Relaxed structures from a DFT study of these cases:
- solid Al(C2H6Te)Cl3 (C2H6Te has SMILES C[Te]C); molecular crystal, 4 formula units per primitive cell
- gaseous Al(C2H6Te)Cl3 (C2H6Te has SMILES C[Te]C); 4 formula units per primitive cell

They can include metastable forms, forms that only their symmetry keeps from distorting, and reference structures, such as a clean host or a free molecule. Many lattices were held, and may come from another functional.

The crystal (Al(C2H6Te)Cl3), relaxed in rev-vdW-DF2 with the lattice free:
{"group": "Pbcm", "cell": {"a": 6.219, "b": 13.09, "c": 10.425}, "sites": [["Al", "4d", 0.4643, 0.0618, 0.75], ["C", "8e", 0.1388, 0.6405, 0.1023], ["Cl", "4d", 0.1916, 0.578, 0.75], ["Cl", "8e", 0.3281, 0.122, 0.5766], ["H", "8e", 0.0381, 0.5726, 0.1155], ["H", "8e", 0.0462, 0.7112, 0.1148], ["H", "8e", 0.2206, 0.6386, 0.0093], ["Te", "4d", 0.3811, 0.6415, 0.25]]}

A free molecule (1 Al, 2 C, 3 Cl, 6 H and 1 Te atoms), relaxed in rev-vdW-DF2:
13
pbc="F F F"
H 0.236 -1.884 -0.028
H -1.468 -2.129 0.501
H -0.153 -2.093 1.735
H 1.844 0.377 0.251
H 1.441 1.962 1.007
H 1.705 0.521 2.057
Cl -0.72 2.978 -1.859
Cl 0.76 -0.234 -2.483
Cl -2.811 0.036 -2.223
Te -0.766 0.428 0.941
C -0.494 -1.705 0.769
C 1.339 0.874 1.088
Al -0.915 0.868 -1.758
